Fe6GaMg (P4/mmm)

This crystal was modelled from Fe6GaAl (P4/mmm; itself a constructed crystal) by replacing Al by Mg.

The DFT code relaxed the cell in r2SCAN, with the DFT code's soft PAW datasets, plane waves to 500 eV, Gaussian smearing of 0.1 eV. A copy was also relaxed with the hybrid HSE06, PBEsol and the machine-learned potential SevenNet-0.

Computing times, on virtual CPUs of a shared AMD EPYC server
Method | k-points | One run
r2SCAN | 11×11×6 | 2.4 min on 1 CPU
PBEsol | 11×11×6 | 85 s on 1 CPU
r2SCAN (second run) | 11×11×6 | 68 s on 1 CPU
HSE12s | 9×9×5 | 37 s on 16 CPUs
HSE06 | 9×9×5 | 35 s on 16 CPUs
SevenNet-0 | n/a | under 1 s on 1 CPU
PBEsol+DMFT (w2dynamics) | 12×12×6 | not given
One run is the wall time to compute the 8-atom cell from scratch, at fixed geometry with those k-points, plus any analysis of its bands, orbitals and charges, which differs between methods. DMFT's k-points and times are for primitive cells, which can have fewer atoms, and one run covers its bands and all the iterations of its loop.

HSE06 tends to make a metal's bands too wide and its moments too large, so a GGA is often nearer to measurement. The density of states is a broadened average over interpolated bands, and can be 20% or more from the value at the Fermi level itself. Bulk Fe6GaMg was computed with parallel spins. At its relaxed geometry under PBEsol, the lower of two antiparallel starts ends about 45 meV per magnetic atom higher, and no other order was tried.

The crystal is tetragonal (P4/mmm). Its primitive cell in POSCAR format:
Fe6GaMg
1.0
3.6977 0 0
0 3.6977 0
0 0 7.3553
Mg Fe Ga
1 6 1
Direct
0.5 0.5 0.5
0 0 0
0 0 0.5
0 0.5 0.2423
0 0.5 0.7577
0.5 0 0.2423
0.5 0 0.7577
0.5 0.5 0

Property | r2SCAN | HSE06 | PBEsol | SevenNet-0
Formation energy (eV/atom) | 0.043 | 0.027 | 0.061 | −0.025
Spin moment per atom (μB) | 1.89 | 2.10 | 1.77 | n/a
Volume per atom (Å³) | 12.57 | 13.33 | 12.08 | 12.63
Bulk modulus (GPa) | 148 | n/a | 150 | 134
Density of states at E_F (states/eV per atom) | 0.49 | 0.36 | 0.69 | n/a
Shear modulus (GPa) | 48 | n/a | 55 | 38

It has no band gap in r2SCAN, and the states at the Fermi level are mainly Fe d. It has none in HSE12s or HSE06 either. Dynamical mean-field theory (PBEsol+DMFT in w2dynamics; U = 6.6 eV and J = 0.82 eV on Fe d) describes the paramagnet at 600 K. Such results depend on U and J. The paramagnet is a bad metal, in which d electrons of Fe scatter too strongly to form quasiparticles, so it has no mass enhancement. It has unscreened d moments of up to 2.1 μB.

At 0 K, PBEsol finds no imaginary vibration at the zone centre, though SevenNet-0 finds it unstable, with imaginary vibration at the zone centre (down to 70i cm⁻¹). In r2SCAN it is unstable against its elements.